Relaxed surfaces of Ho5Ir4Si10 (P4/mbm)

Miller indices refer to the conventional cell with roughly a = 12.5 Å, c = 4.2 Å. A slab's termination, or an adsorbate's site, needn't be the most stable one. Unless it was free, the lattice is the bulk crystal's, which may come from another functional.

A (321) slab (40 Ho, 32 Ir and 80 Si atoms), relaxed in r2SCAN with the first 64 atoms held:
152
Lattice="15.1581 0 0 -7.0941 16.4029 0 0 0 25.9545" pbc="T T F"
Si 10.458 4.598 11.013
Ir 3.127 8.829 11.016
Ho 7.906 9.928 10.964
Ir 10.706 8.725 11.102
Si 11.569 1.521 11.237
Si 6.392 3.861 11.388
Si 3.79 13.088 11.358
Ho 8.707 2.177 11.502
Ho 5.711 6.949 11.531
Ir 0.671 5.497 11.65
Ho 6.173 15.245 11.645
Si 3.07 16.019 11.6
Si 5.044 10.074 11.656
Si 2.127 10.879 11.748
Si -5.916 14.471 11.66
Ho 0.97 13.531 11.839
Si -0.187 16.183 11.93
Si 3.99 0.585 12.022
Ir 8.362 5.162 12.028
Ho -4.233 11.817 12.034
Si 7.856 12.591 12.018
Ho 3.323 3.71 12.147
Si -1.131 11.043 12.079
Ho 0.327 8.482 12.176
Si 2.642 6.798 12.291
Si -1.85 13.974 12.32
Si -2.535 9.138 12.441
Ir 13.486 1.934 12.576
Ho 1.127 0.731 12.714
Ir 5.907 1.831 12.662
Si -1.425 6.061 12.665
Si 0.221 3.531 12.901
Si 12.121 3.827 13.12
Ir -3.946 14.874 13.053
Ho 10.914 6.457 13.185
Si 9.706 9.087 13.25
Ir 3.521 14.443 13.317
Si 6.448 9.384 13.468
Si 8.094 6.853 13.705
Ir 0.763 11.084 13.707
Ho 5.542 12.183 13.656
Ir 8.342 10.98 13.794
Si 9.204 3.777 13.929
Si 1.425 15.344 14.05
Si 4.028 6.116 14.079
Ho 6.342 4.432 14.194
Ho 3.346 9.204 14.223
Ho 10.902 1.098 14.336
Si 7.8 1.872 14.291
Ir -1.693 7.752 14.341
Si 2.68 12.329 14.348
Si 13.971 0.324 14.352
Si -0.238 13.134 14.44
Ho -1.395 15.786 14.531
Si 4.542 2.035 14.622
Si 1.625 2.84 14.713
Ir 5.998 7.417 14.72
Ho 8.56 14.072 14.725
Si 5.491 14.846 14.71
Ho 0.959 5.966 14.839
Si -3.495 13.298 14.77
Ho -2.037 10.737 14.867
Si 0.277 9.053 14.982
Si -4.215 16.229 15.012
Si -6.438 15.434 7.544
Si -0.81 4.519 7.835
Ho 0.609 1.969 7.995
Ir 0.676 10.3 7.959
Ho 10.364 7.74 8.132
Ir 8.306 10.016 8.151
Si 12.928 2.384 8.415
Si 11.04 5.056 8.485
Ir -2.14 6.38 8.513
Si 6.661 15.809 8.613
Ho 11.011 0.076 8.684
Si 6.135 10.68 8.708
Si 8.647 1.727 8.804
Ir 5.637 6.56 8.753
Si 7.503 7.915 8.779
Ho 8.117 4.69 9.034
Ho 3.174 11.239 9.145
Si -3.612 12.237 9.125
Ho 8.499 12.922 9.1
Si 4.997 13.944 9.248
Ir 10.773 2.879 9.329
Ir 3.009 3.286 9.303
Ho 2.902 6.393 9.264
Si 4.891 8.744 9.294
Si 10.325 10.311 9.31
Si 2.469 14.02 9.345
Si 5.105 4.366 9.377
Ho -1.77 9.583 9.43
Si 0.408 11.938 9.44
Si 1.235 8.741 9.462
Si 0.951 4.296 9.608
Si -0.066 6.771 9.617
Ho 5.732 1.451 9.664
Si -0.872 14.924 9.808
Ho -3.702 14.92 9.86
Ir 1.262 15.968 9.971
Ir -6.424 16.11 9.959
Si 2.568 1.231 10.172
Ir -1.606 12.645 10.341
Si 14.141 1.321 10.373
Si 11.942 6.806 10.504
Ho 13.277 4.235 10.603
Ir 5.862 12.186 10.57
Si 8.85 7.129 10.709
Ir 11.146 4.176 15.25
Si -4.909 11.448 15.155
Si 11.37 8.353 15.325
Ho -1.282 2.982 15.405
Ir 3.532 4.097 15.354
Si -2.109 5.766 15.631
Ir 0.798 0.756 15.85
Si 10.154 6.176 15.888
Ho 8.548 8.609 15.911
Si 7.165 11.217 15.949
Ir 8.241 0.311 16.029
Si 5.656 9.321 16.162
Si 4.22 11.685 16.231
Ir 6.088 13.305 16.404
Ir -1.685 13.365 16.393
Ho 3.252 14.386 16.444
Si 6.295 1.621 16.507
Si 0.422 14.455 16.559
Si 6.892 5.891 16.733
Ho 0.945 11.503 16.695
Ho 8.691 3.37 16.791
Si 5.503 3.883 16.878
Si 1.523 8.552 16.92
Si 11.588 2.469 16.996
Ho 4.078 6.708 16.979
Ir 3.536 9.624 17.048
Ir -4.073 10.017 17.046
Si -2.951 15.316 17.025
Ho 6.205 16.291 17.143
Si 10.27 0.633 17.238
Ho 3.403 1.65 17.154
Si 2.054 4.369 17.213
Si -5.491 15.345 17.168
Ho -1.427 8.185 17.327
Si 9.028 11.095 17.427
Si 0.579 2.547 17.455
Si -0.598 4.968 17.464
Si -1.974 11.21 17.584
Ir 1.169 6.43 17.691
Si 8.079 13.408 17.665
Ir 8.967 6.347 17.77
Ho -4.216 12.97 17.833
Si 10.878 7.79 17.927
Ho 11.728 5.097 18.16

A (111) slab (30 Ho, 24 Ir and 60 Si atoms), relaxed in r2SCAN with the first 51 atoms held:
114
Lattice="13.2666 0 0 1.3509 13.1976 0 0 0 27.3349" pbc="T T F"
Si 2.653 1.947 11.499
Si 9.516 9.04 11.499
Si 6.75 12.083 11.492
Si 11.269 0.048 11.594
Si 7.153 4.607 11.594
Si 5.254 6.653 11.575
Ho 3.197 8.876 11.558
Si 1.196 11.148 11.575
Ir 1.692 4.22 11.884
Ir 11.679 7.852 11.884
Ir 4.844 1.205 12.036
Ho 9.876 2.928 12.02
Ir 9.001 11.295 12.036
Si 2.207 6.369 12.752
Si 13.869 8.146 12.752
Ho 13.325 1.85 12.895
Ho 4.607 4.159 12.895
Ho 9.155 6.469 12.895
Ho 6.646 9.248 12.895
Ho 11.916 10.758 12.895
Ho 3.919 12.269 12.895
Si 8.611 0.173 13.039
Si 7.007 1.95 13.039
Ho 12.604 5.391 13.77
Ir 4.37 7.114 13.754
Ir 1.564 10.222 13.754
Ir 10.802 0.467 13.906
Ir 7.522 4.099 13.906
Si 3.96 1.666 14.216
Si 2.06 3.712 14.197
Si 11.211 8.27 14.197
Si 9.369 10.369 14.216
Ho 7.367 12.641 14.233
Si 6.56 6.372 14.292
Si 3.815 9.433 14.298
Si 14.316 12.476 14.292
Si 11.357 2.672 14.806
Si 9.773 4.427 14.806
Si 1.303 0.727 15.321
Si 8.165 7.821 15.321
Si 5.399 10.863 15.314
Si 5.803 3.387 15.416
Si 3.903 5.433 15.397
Ho 1.846 7.656 15.38
Si 13.111 9.928 15.397
Si 11.269 12.026 15.416
Ir 0.341 3 15.707
Ir 10.328 6.633 15.707
Ho 8.525 1.708 15.843
Ir 7.65 10.075 15.859
Ir 4.844 13.183 15.859
Si 7.662 0.929 7.408
Si 4.064 3.197 8.1
Si 10.903 10.316 8.1
Ir 6.324 2.512 8.335
Ir 3.192 5.436 8.33
Ir 13.042 9.221 8.33
Ir 10.451 12.634 8.335
Si 3.673 7.682 8.888
Si 2.058 9.471 8.888
Ho 1.345 3.112 8.998
Ho 6.051 5.494 9.049
Ho 10.542 7.62 8.998
Ho 13.39 12.059 9.049
Si 10.111 1.462 9.11
Si 8.442 3.311 9.11
Ho 3.877 0.389 9.326
Ho 8.09 10.416 9.326
Ho 0.827 6.735 10.014
Ir 5.745 8.334 10.034
Si 5.184 10.67 10.035
Ir 2.918 11.465 10.034
Ir 12.188 1.667 10.162
Ir 8.857 5.356 10.162
Si 1.077 0.552 10.333
Ho 7.406 0.698 10.323
Si 7.967 7.614 10.333
Si 5.324 2.932 10.444
Si 3.459 4.766 10.436
Si 12.402 9.555 10.436
Si 10.767 11.597 10.444
Si 12.714 3.908 10.945
Si 11.14 5.651 10.945
Ho 3.287 2.972 16.515
Ho 10.6 9.566 16.515
Si 0.818 5.131 16.637
Si 12.497 6.89 16.637
Ho 5.248 7.991 16.609
Ho 2.526 11.006 16.609
Si 5.62 0.719 16.827
Ho 12.073 0.661 16.846
Ho 7.845 5.344 16.846
Si 8.596 12.116 16.827
Ho 11.149 4.077 17.411
Si 5.164 5.103 17.594
Ir 2.925 5.859 17.615
Ir 13.435 8.912 17.615
Si 12.911 11.216 17.594
Ir 6.1 2.84 17.78
Ir 10.755 12.378 17.78
Si 0.9 2.467 18.037
Si 9.855 7.243 18.037
Si 2.581 8.319 17.971
Si 2.522 0.548 18.062
Si 8.111 9.052 18.062
Ho 5.979 11.387 18.062
Si 9.951 1.454 18.443
Si 8.417 3.153 18.443
Si 4.182 2.196 19.126
Si 2.462 3.988 19.105
Si 11.527 8.642 19.105
Si 9.919 10.535 19.126
Ho 7.305 0.606 19.249
Ho 0.68 6.603 19.199
